Relaxed structures from a DFT study of CCCHCHO adsorbed on Cu(111)

They can include metastable forms and reference structures, such as a clean host or a free molecule. Learned potentials proposed many of the starting structures, and made any amorphous part.

A slab (C4Cu64H2O), relaxed in rev-vdW-DF2 with the first 32 atoms held:
71
Lattice="10.2041 0 0 -5.102 8.837 0 0 0 22.5" pbc="T T F"
Cu 1.276 0.736 6
Cu 3.826 0.736 6
Cu 6.378 0.736 6
Cu 8.929 0.736 6
Cu 0 2.946 6
Cu 2.551 2.946 6
Cu 5.102 2.946 6
Cu 7.653 2.946 6
Cu -1.276 5.155 6
Cu 1.275 5.155 6
Cu 3.826 5.155 6
Cu 6.378 5.155 6
Cu -2.551 7.364 6
Cu 0 7.364 6
Cu 2.551 7.364 6
Cu 5.102 7.364 6
Cu 0 0 8.083
Cu 2.551 0 8.083
Cu 5.102 0 8.083
Cu 7.653 0 8.083
Cu -1.276 2.209 8.083
Cu 1.275 2.209 8.083
Cu 3.826 2.209 8.083
Cu 6.378 2.209 8.083
Cu -2.551 4.418 8.083
Cu 0 4.418 8.083
Cu 2.551 4.418 8.083
Cu 5.102 4.418 8.083
Cu -3.827 6.628 8.083
Cu -1.276 6.628 8.083
Cu 1.276 6.628 8.083
Cu 3.826 6.628 8.083
Cu 5.084 1.491 10.15
Cu -2.578 5.907 10.132
Cu -0.027 5.912 10.136
Cu 2.522 5.9 10.128
Cu 5.075 5.907 10.139
Cu -3.851 8.116 10.142
Cu -0.034 1.497 10.159
Cu 2.551 1.484 10.163
Cu 7.623 1.486 10.168
Cu -1.305 3.689 10.158
Cu 1.236 3.688 10.159
Cu 3.813 3.691 10.153
Cu 6.351 3.688 10.174
Cu -1.303 8.139 10.175
Cu 1.249 8.12 10.15
Cu 3.802 8.13 10.166
Cu 1.263 0.741 12.175
Cu 6.363 0.672 12.209
Cu 8.909 0.692 12.226
Cu 0.01 2.997 12.245
Cu 2.497 2.987 12.198
Cu 7.596 3.02 12.203
Cu -1.313 5.205 12.182
Cu 1.243 5.184 12.204
Cu 3.79 5.187 12.197
Cu 6.338 5.204 12.195
Cu -0.044 7.345 12.198
Cu 2.528 7.341 12.195
Cu -2.592 7.384 12.205
Cu 5.081 7.372 12.214
Cu 3.779 0.749 12.33
Cu 5.034 3.013 12.267
C 5.063 1.472 13.603
O 8.723 2.18 13.752
C 6.015 1.573 14.435
C 8.325 2.029 15
C 7.032 1.739 15.371
H -1.107 2.16 15.77
H 6.802 1.652 16.435

A slab (C4Cu64H2O), relaxed in rev-vdW-DF2 with the first 32 atoms held:
71
Lattice="10.2041 0 0 -5.102 8.837 0 0 0 22.5" pbc="T T F"
Cu 1.276 0.736 6
Cu 3.826 0.736 6
Cu 6.378 0.736 6
Cu 8.929 0.736 6
Cu 0 2.946 6
Cu 2.551 2.946 6
Cu 5.102 2.946 6
Cu 7.653 2.946 6
Cu -1.276 5.155 6
Cu 1.275 5.155 6
Cu 3.826 5.155 6
Cu 6.378 5.155 6
Cu -2.551 7.364 6
Cu 0 7.364 6
Cu 2.551 7.364 6
Cu 5.102 7.364 6
Cu 0 0 8.083
Cu 2.551 0 8.083
Cu 5.102 0 8.083
Cu 7.653 0 8.083
Cu -1.276 2.209 8.083
Cu 1.275 2.209 8.083
Cu 3.826 2.209 8.083
Cu 6.378 2.209 8.083
Cu -2.551 4.418 8.083
Cu 0 4.418 8.083
Cu 2.551 4.418 8.083
Cu 5.102 4.418 8.083
Cu -3.827 6.628 8.083
Cu -1.276 6.628 8.083
Cu 1.276 6.628 8.083
Cu 3.826 6.628 8.083
Cu 7.629 1.494 10.142
Cu -1.297 3.699 10.136
Cu 1.258 3.701 10.147
Cu 3.795 3.703 10.148
Cu 6.352 3.701 10.136
Cu -2.579 5.913 10.132
Cu 1.253 8.116 10.141
Cu 3.8 8.114 10.143
Cu -0.008 1.477 10.171
Cu 2.522 1.488 10.174
Cu 5.057 1.482 10.168
Cu -0.001 5.894 10.171
Cu 2.525 5.905 10.158
Cu 5.051 5.897 10.176
Cu -3.845 8.123 10.153
Cu -1.31 8.124 10.154
Cu 6.361 0.77 12.213
Cu 8.888 0.771 12.217
Cu 2.523 2.913 12.179
Cu -0.068 2.973 12.176
Cu 5.111 2.978 12.172
Cu 7.623 2.977 12.214
Cu -1.313 5.176 12.2
Cu 6.349 5.176 12.2
Cu -2.584 7.332 12.188
Cu -0.023 7.391 12.188
Cu 2.521 7.442 12.194
Cu 5.063 7.394 12.185
Cu 1.198 0.747 12.262
Cu 3.846 0.753 12.259
Cu 1.218 5.221 12.305
Cu 3.814 5.23 12.304
C 2.516 4.426 13.571
O 2.545 0.549 13.898
C 2.53 3.427 14.366
C 2.545 1.101 15.083
C 2.542 2.456 15.355
H 2.541 0.399 15.932
H 2.538 2.769 16.402

A slab (C4Cu64H2O), relaxed in rev-vdW-DF2 with the first 32 atoms held:
71
Lattice="10.2041 0 0 -5.102 8.837 0 0 0 22.5" pbc="T T F"
Cu 1.276 0.736 6
Cu 3.826 0.736 6
Cu 6.378 0.736 6
Cu 8.929 0.736 6
Cu 0 2.946 6
Cu 2.551 2.946 6
Cu 5.102 2.946 6
Cu 7.653 2.946 6
Cu -1.276 5.155 6
Cu 1.275 5.155 6
Cu 3.826 5.155 6
Cu 6.378 5.155 6
Cu -2.551 7.364 6
Cu 0 7.364 6
Cu 2.551 7.364 6
Cu 5.102 7.364 6
Cu 0 0 8.083
Cu 2.551 0 8.083
Cu 5.102 0 8.083
Cu 7.653 0 8.083
Cu -1.276 2.209 8.083
Cu 1.275 2.209 8.083
Cu 3.826 2.209 8.083
Cu 6.378 2.209 8.083
Cu -2.551 4.418 8.083
Cu 0 4.418 8.083
Cu 2.551 4.418 8.083
Cu 5.102 4.418 8.083
Cu -3.827 6.628 8.083
Cu -1.276 6.628 8.083
Cu 1.276 6.628 8.083
Cu 3.826 6.628 8.083
Cu 5.078 1.484 10.147
Cu 7.628 1.484 10.132
Cu 6.355 3.697 10.143
Cu -2.572 5.911 10.145
Cu 5.08 5.913 10.134
Cu -1.302 8.108 10.147
Cu 3.8 8.119 10.132
Cu -0.031 1.5 10.152
Cu 2.523 1.49 10.155
Cu -1.297 3.705 10.17
Cu 1.248 3.698 10.167
Cu 3.793 3.698 10.157
Cu -0.026 5.903 10.169
Cu 2.51 5.905 10.159
Cu -3.829 8.1 10.17
Cu 1.23 8.113 10.171
Cu 1.234 0.748 12.186
Cu 8.89 0.748 12.207
Cu 3.806 0.784 12.192
Cu 6.354 0.771 12.205
Cu -0.053 2.92 12.234
Cu 2.564 2.937 12.228
Cu 7.597 2.935 12.197
Cu 5.081 2.966 12.216
Cu -1.365 5.107 12.211
Cu 1.287 5.204 12.218
Cu 3.82 5.19 12.189
Cu 6.311 5.163 12.183
Cu 2.535 7.402 12.198
Cu 5.058 7.39 12.202
Cu -2.618 7.414 12.301
Cu -0.005 7.439 12.266
C -1.37 6.658 13.57
O 1.11 3.901 13.821
C -0.822 5.912 14.437
C 0.718 4.152 15.046
C -0.2 5.123 15.393
H 1.173 3.534 15.833
H -0.434 5.268 16.45

A slab (C4Cu64H2O), relaxed in rev-vdW-DF2 with the first 32 atoms held:
71
Lattice="10.2041 0 0 -5.102 8.837 0 0 0 22.5" pbc="T T F"
Cu 1.276 0.736 6
Cu 3.826 0.736 6
Cu 6.378 0.736 6
Cu 8.929 0.736 6
Cu 0 2.946 6
Cu 2.551 2.946 6
Cu 5.102 2.946 6
Cu 7.653 2.946 6
Cu -1.276 5.155 6
Cu 1.275 5.155 6
Cu 3.826 5.155 6
Cu 6.378 5.155 6
Cu -2.551 7.364 6
Cu 0 7.364 6
Cu 2.551 7.364 6
Cu 5.102 7.364 6
Cu 0 0 8.083
Cu 2.551 0 8.083
Cu 5.102 0 8.083
Cu 7.653 0 8.083
Cu -1.276 2.209 8.083
Cu 1.275 2.209 8.083
Cu 3.826 2.209 8.083
Cu 6.378 2.209 8.083
Cu -2.551 4.418 8.083
Cu 0 4.418 8.083
Cu 2.551 4.418 8.083
Cu 5.102 4.418 8.083
Cu -3.827 6.628 8.083
Cu -1.276 6.628 8.083
Cu 1.276 6.628 8.083
Cu 3.826 6.628 8.083
Cu 5.067 1.494 10.131
Cu -1.3 3.696 10.143
Cu 1.25 3.694 10.147
Cu 6.346 3.692 10.13
Cu -2.579 5.91 10.138
Cu -0.021 5.912 10.142
Cu -1.306 8.122 10.139
Cu 1.252 8.117 10.136
Cu -0.026 1.482 10.156
Cu 2.499 1.478 10.174
Cu 7.648 1.475 10.168
Cu 3.803 3.719 10.171
Cu 2.549 5.892 10.184
Cu 5.06 5.907 10.184
Cu -3.863 8.118 10.152
Cu 3.809 8.118 10.155
Cu 3.798 0.76 12.197
Cu 6.327 0.763 12.2
Cu 5.083 2.943 12.191
Cu -0.038 3.017 12.194
Cu 2.507 2.963 12.177
Cu 7.616 2.978 12.202
Cu 6.383 5.143 12.173
Cu -1.306 5.185 12.215
Cu 1.223 5.184 12.202
Cu 5.076 7.301 12.215
Cu -2.555 7.376 12.181
Cu -0.039 7.394 12.211
Cu 2.472 7.398 12.171
Cu 1.269 0.791 12.31
Cu 8.862 0.81 12.283
Cu 3.791 5.163 12.351
C 10.179 0.016 13.543
O 3.857 5.029 14.318
C 4.812 7.887 14.35
C 4.115 5.736 15.347
C 4.546 7.067 15.422
H 3.958 5.228 16.316
H 4.653 7.493 16.423

A slab (C4Cu64H2O), relaxed in rev-vdW-DF2 with the first 32 atoms held:
71
Lattice="10.2041 0 0 -5.102 8.837 0 0 0 22.5" pbc="T T F"
Cu 1.276 0.736 6
Cu 3.826 0.736 6
Cu 6.378 0.736 6
Cu 8.929 0.736 6
Cu 0 2.946 6
Cu 2.551 2.946 6
Cu 5.102 2.946 6
Cu 7.653 2.946 6
Cu -1.276 5.155 6
Cu 1.275 5.155 6
Cu 3.826 5.155 6
Cu 6.378 5.155 6
Cu -2.551 7.364 6
Cu 0 7.364 6
Cu 2.551 7.364 6
Cu 5.102 7.364 6
Cu 0 0 8.083
Cu 2.551 0 8.083
Cu 5.102 0 8.083
Cu 7.653 0 8.083
Cu -1.276 2.209 8.083
Cu 1.275 2.209 8.083
Cu 3.826 2.209 8.083
Cu 6.378 2.209 8.083
Cu -2.551 4.418 8.083
Cu 0 4.418 8.083
Cu 2.551 4.418 8.083
Cu 5.102 4.418 8.083
Cu -3.827 6.628 8.083
Cu -1.276 6.628 8.083
Cu 1.276 6.628 8.083
Cu 3.826 6.628 8.083
Cu -1.303 3.702 10.136
Cu 1.246 3.691 10.129
Cu 3.799 3.698 10.139
Cu 6.35 3.697 10.132
Cu 5.077 5.906 10.142
Cu -1.295 8.118 10.149
Cu -0.039 1.479 10.158
Cu 2.537 1.482 10.153
Cu 5.075 1.478 10.175
Cu 7.622 1.48 10.158
Cu -2.579 5.928 10.174
Cu -0.027 5.91 10.15
Cu 2.526 5.92 10.167
Cu -3.829 8.111 10.162
Cu 1.244 8.113 10.169
Cu 3.791 8.125 10.158
Cu 1.219 0.777 12.198
Cu 6.32 0.81 12.207
Cu 8.937 0.787 12.242
Cu -0.033 2.975 12.204
Cu 2.513 2.977 12.197
Cu 5.061 2.994 12.195
Cu 7.614 2.995 12.182
Cu -1.321 5.135 12.197
Cu 1.251 5.132 12.195
Cu 3.803 5.162 12.214
Cu 6.334 5.173 12.205
Cu -0.018 7.3 12.209
Cu 2.529 7.321 12.228
Cu 5.086 7.369 12.175
Cu 3.757 0.802 12.268
Cu -2.604 7.374 12.325
C -1.325 8.097 13.601
O 2.334 8.8 13.759
C -0.375 8.19 14.436
C 1.934 8.639 15.005
C 0.641 8.348 15.374
H 2.706 8.761 15.777
H 0.41 8.251 16.437
